Relaxed crystal structures

ErThCo (P21/m), relaxed in r2SCAN:
{"group": "P2_1/m", "cell": {"a": 5.697, "b": 4.126, "c": 6.762, "beta": 110.06}, "sites": [["Er", "2e", 0.0506, 0.25, 0.3087], ["Th", "2e", 0.5138, 0.25, 0.7979], ["Co", "2e", 0.6351, 0.25, 0.4513]]}

ThPtAl (P-62m), relaxed in r2SCAN:
{"group": "P-62m", "cell": {"a": 7.288, "c": 4.176}, "sites": [["Th", "3f", 0.4213, 0, 0], ["Pt", "1a", 0, 0, 0], ["Pt", "2d", "1/3", "2/3", 0.5], ["Al", "3g", 0.77, 0, 0.5]]}

ThPtGa (P-62m), relaxed in r2SCAN:
{"group": "P-62m", "cell": {"a": 7.345, "c": 4.093}, "sites": [["Th", "3f", 0.4149, 0, 0], ["Pt", "1a", 0, 0, 0], ["Pt", "2d", "1/3", "2/3", 0.5], ["Ga", "3g", 0.7611, 0, 0.5]]}

ThSbTe (P4/nmm), relaxed in r2SCAN:
{"group": "P4/nmm", "origin": 2, "cell": {"a": 4.449, "c": 9.177}, "sites": [["Th", "2c", 0.25, 0.25, 0.263], ["Sb", "2a", 0.75, 0.25, 0], ["Te", "2c", 0.25, 0.25, 0.6295]]}

ThPtSi (P-6m2), relaxed in r2SCAN:
{"group": "P-6m2", "cell": {"a": 4.263, "c": 4.057}, "sites": [["Th", "1a", 0, 0, 0], ["Pt", "1d", "1/3", "2/3", 0.5], ["Si", "1f", "2/3", "1/3", 0.5]]}

ThSiTe (I4/mmm), relaxed in r2SCAN:
{"group": "I4/mmm", "cell": {"a": 4.166, "c": 18.602}, "sites": [["Th", "4e", 0, 0, 0.1198], ["Si", "4c", 0, 0.5, 0], ["Te", "4e", 0, 0, 0.3116]]}
